Relaxed structures from a DFT study of the reaction O-Hf(C5H5)(NMe2)2* + O3 → O-Hf(C5H5)(NMe2)(NMeCH2-OOOH)* (oxidant's insertion; following O-H* + HfCp(NMe2)3 → O-Hf(C5H5)(NMe2)2* + HNMe2; the grafted Hf is bonded to one O of the surface) on α-cristobalite SiO2(101) with 4.9 single silanols per nm²

They can include metastable forms and reference structures, such as a clean host or a free molecule. Learned potentials proposed many of the starting structures, and made any amorphous part.

A slab (C9H32HfN2O67Si32), relaxed in r2SCAN+rVV10 with the first 40 atoms held:
143
Lattice="12.8567 0 0 -2.0524 12.6918 0 0 0 27.5" pbc="T T F"
H 7.08 2.814 6
H 3.353 5.987 6
H -0.375 9.16 6
H 8.755 12.333 6
H 1.73 0.184 6.474
H 10.859 3.357 6.474
H 7.132 6.53 6.474
H 3.405 9.703 6.474
O 5.86 1.102 7.332
O 2.133 4.275 7.332
O 11.262 7.448 7.332
O 7.535 10.621 7.332
Si 6.589 2.542 7.355
Si 2.862 5.715 7.355
Si -0.866 8.888 7.355
Si 8.264 12.061 7.355
Si 2.254 0.294 7.843
O 9.266 0.518 7.774
Si 11.383 3.467 7.843
O 5.539 3.691 7.774
Si 7.656 6.64 7.843
O 1.812 6.864 7.774
Si 3.929 9.813 7.843
O 10.942 10.037 7.774
O 0 2.816 7.898
O 9.129 5.989 7.898
O 5.402 9.162 7.898
O 1.675 12.335 7.898
Si 5.232 0.017 8.345
O 2.383 1.84 8.29
Si 1.505 3.19 8.345
O 11.512 5.013 8.29
Si 10.634 6.363 8.345
O 7.785 8.186 8.29
Si 6.907 9.536 8.345
O 4.058 11.358 8.29
O 7.806 2.577 8.414
O 4.078 5.75 8.414
O 0.351 8.923 8.414
O 9.48 12.096 8.414
Si 9.098 1.719 8.842
O 10.408 2.666 8.868
Si 5.379 4.893 8.856
O 6.681 5.849 8.863
Si 1.649 8.066 8.856
O 2.955 9.017 8.864
Si 10.778 11.239 8.854
O -0.773 12.19 8.865
O 1.548 3.844 9.819
O 10.672 6.996 9.828
O 6.997 10.164 9.819
O 5.217 0.617 9.852
O 8.811 1.138 10.317
O 5.212 4.333 10.364
O 1.447 7.512 10.363
O 10.578 10.675 10.356
O 0.168 2.097 11.157
O 9.281 5.275 11.234
O 5.529 8.453 11.176
Si 6.309 9.871 11.237
Si 4.643 0.356 11.342
Si 0.914 3.532 11.268
Si 10.04 6.705 11.278
O 1.8 11.635 11.359
O 5.272 11.068 11.53
O 9.008 7.893 11.644
O -0.138 4.697 11.651
O 10.88 0.639 11.825
Si 9.406 1.286 11.809
O 3.649 1.549 11.78
Si 5.712 4.522 11.895
Si 1.939 7.669 11.898
Si 11.065 10.854 11.89
O 7.188 3.913 12.123
O 3.432 7.078 12.077
O -0.324 10.229 12.104
O 9.542 2.835 12.243
Si 12.368 1.1 12.254
O 5.817 6.086 12.303
Si 4.972 7.456 12.331
O -1.693 12.411 12.327
O 5.861 0.348 12.411
O 2.084 3.56 12.378
Si 8.747 4.234 12.365
O 11.207 6.721 12.396
O 2.025 9.208 12.376
O 7.439 9.876 12.392
Si 1.209 10.606 12.466
Si 5.126 12.154 12.72
O 8.441 0.468 12.816
Si 3.403 2.744 12.848
Si -0.348 5.837 12.782
O 0.939 6.818 12.845
Si 8.769 9.035 12.766
O 10.024 10.054 12.845
O 4.68 3.742 12.857
O 12.38 1.958 13.615
O 8.99 4.902 13.833
O 5.141 8.22 13.774
O 1.369 11.249 13.933
H 4.925 10.385 14.036
O 4.974 11.348 14.123
H 9.901 4.863 14.16
O -0.717 5.187 14.224
H 6.029 8.179 14.158
O 8.441 8.339 14.203
O 3.064 2.227 14.335
H 8.777 7.446 14.338
H 12.369 1.601 14.52
H -0.265 4.389 14.531
H 1.518 0.296 14.754
H 5.888 0.61 14.87
H 10.853 11.984 14.911
H 3.564 1.588 14.991
H 1.755 2.744 15.229
H 2.825 8.8 15.24
C -1.224 12.524 15.472
H 5.72 2.184 15.654
C 5.611 1.101 15.797
O 0.986 2.996 15.812
Hf 1.424 11.516 15.88
O 0.016 0.879 16.069
C 2.626 9.367 16.138
N 4.229 0.77 16.153
H 4.402 10.71 16.282
N -0.552 11.678 16.394
H 6.317 0.79 16.578
O 0.883 1.893 16.685
C 3.466 10.365 16.692
H 10.531 10.577 16.678
H 0.638 8.603 16.789
C 1.473 9.268 16.953
H 3.804 2.564 17.196
C -1.495 10.992 17.265
C 3.862 1.483 17.38
H 2.891 1.155 17.747
H -1.013 10.172 17.789
C 2.84 10.871 17.854
C 1.61 10.199 18.015
H 10.932 11.673 18.006
H 4.612 1.319 18.165
H 3.226 11.652 18.492
H 0.899 10.374 18.807

A slab (C9H32HfN2O67Si32), relaxed in r2SCAN+rVV10 with the first 40 atoms held:
143
Lattice="12.8567 0 0 -2.0524 12.6918 0 0 0 27.5" pbc="T T F"
H 7.08 2.814 6
H 3.353 5.987 6
H -0.375 9.16 6
H 8.755 12.333 6
H 1.73 0.184 6.474
H 10.859 3.357 6.474
H 7.132 6.53 6.474
H 3.405 9.703 6.474
O 5.86 1.102 7.332
O 2.133 4.275 7.332
O 11.262 7.448 7.332
O 7.535 10.621 7.332
Si 6.589 2.542 7.355
Si 2.862 5.715 7.355
Si -0.866 8.888 7.355
Si 8.264 12.061 7.355
Si 2.254 0.294 7.843
O 9.266 0.518 7.774
Si 11.383 3.467 7.843
O 5.539 3.691 7.774
Si 7.656 6.64 7.843
O 1.812 6.864 7.774
Si 3.929 9.813 7.843
O 10.942 10.037 7.774
O 0 2.816 7.898
O 9.129 5.989 7.898
O 5.402 9.162 7.898
O 1.675 12.335 7.898
Si 5.232 0.017 8.345
O 2.383 1.84 8.29
Si 1.505 3.19 8.345
O 11.512 5.013 8.29
Si 10.634 6.363 8.345
O 7.785 8.186 8.29
Si 6.907 9.536 8.345
O 4.058 11.358 8.29
O 7.806 2.577 8.414
O 4.078 5.75 8.414
O 0.351 8.923 8.414
O 9.48 12.096 8.414
Si 9.098 1.719 8.842
O 10.408 2.666 8.868
Si 5.379 4.893 8.855
O 6.681 5.849 8.863
Si 1.649 8.066 8.856
O 2.955 9.017 8.864
Si 10.778 11.239 8.854
O -0.773 12.19 8.865
O 1.547 3.844 9.819
O 10.674 6.997 9.827
O 6.996 10.164 9.82
O 5.218 0.616 9.853
O 8.812 1.139 10.318
O 5.211 4.333 10.364
O 1.448 7.512 10.363
O 10.577 10.675 10.357
O 0.17 2.095 11.158
O 9.281 5.274 11.23
O 5.527 8.453 11.176
Si 6.308 9.871 11.237
Si 4.642 0.355 11.342
Si 0.914 3.531 11.268
Si 10.04 6.704 11.276
O 1.799 11.635 11.358
O 5.273 11.068 11.531
O 9.006 7.891 11.641
O -0.138 4.695 11.653
O 10.88 0.64 11.826
Si 9.406 1.287 11.81
O 3.649 1.548 11.779
Si 5.712 4.521 11.894
Si 1.938 7.669 11.899
Si 11.064 10.853 11.89
O 7.188 3.914 12.121
O 3.431 7.079 12.079
O -0.325 10.228 12.104
O 9.543 2.836 12.245
Si 12.369 1.099 12.256
O 5.817 6.086 12.302
Si 4.971 7.456 12.331
O -1.695 12.409 12.33
O 5.86 0.346 12.411
O 2.085 3.56 12.378
Si 8.747 4.235 12.363
O 11.205 6.719 12.396
O 2.025 9.209 12.376
O 7.439 9.875 12.392
Si 1.208 10.606 12.466
Si 5.126 12.155 12.72
O 8.44 0.47 12.816
Si 3.403 2.744 12.848
Si -0.349 5.836 12.783
O 0.938 6.818 12.844
Si 8.768 9.032 12.764
O 10.023 10.05 12.844
O 4.681 3.74 12.856
O 12.382 1.958 13.616
O 8.989 4.908 13.83
O 5.143 8.218 13.775
O 1.366 11.25 13.932
H 4.927 10.386 14.036
O 4.976 11.349 14.124
H 9.899 4.868 14.158
O -0.718 5.189 14.225
H 6.031 8.178 14.157
O 8.439 8.331 14.199
O 3.064 2.226 14.335
H 8.768 7.434 14.328
H 12.369 1.603 14.521
H -0.263 4.394 14.536
H 1.51 0.292 14.751
H 5.884 0.61 14.865
H 10.846 11.981 14.919
H 3.563 1.588 14.99
H 1.755 2.746 15.228
H 2.827 8.801 15.234
C -1.228 12.523 15.475
H 5.72 2.182 15.655
C 5.61 1.099 15.795
O 0.987 2.997 15.812
Hf 1.423 11.515 15.88
O 0.016 0.881 16.07
C 2.626 9.366 16.134
N 4.229 0.768 16.154
H 4.402 10.71 16.281
N -0.552 11.681 16.397
H 6.318 0.785 16.573
O 0.885 1.894 16.684
C 3.465 10.364 16.69
H 10.533 10.579 16.694
H 0.639 8.599 16.782
C 1.474 9.265 16.948
H 3.803 2.562 17.196
C -1.494 11.002 17.275
C 3.864 1.482 17.38
H 2.895 1.153 17.752
H -1.009 10.188 17.807
C 2.838 10.867 17.852
C 1.609 10.195 18.012
H 10.933 11.689 18.009
H 4.617 1.321 18.163
H 3.225 11.647 18.492
H 0.898 10.367 18.804
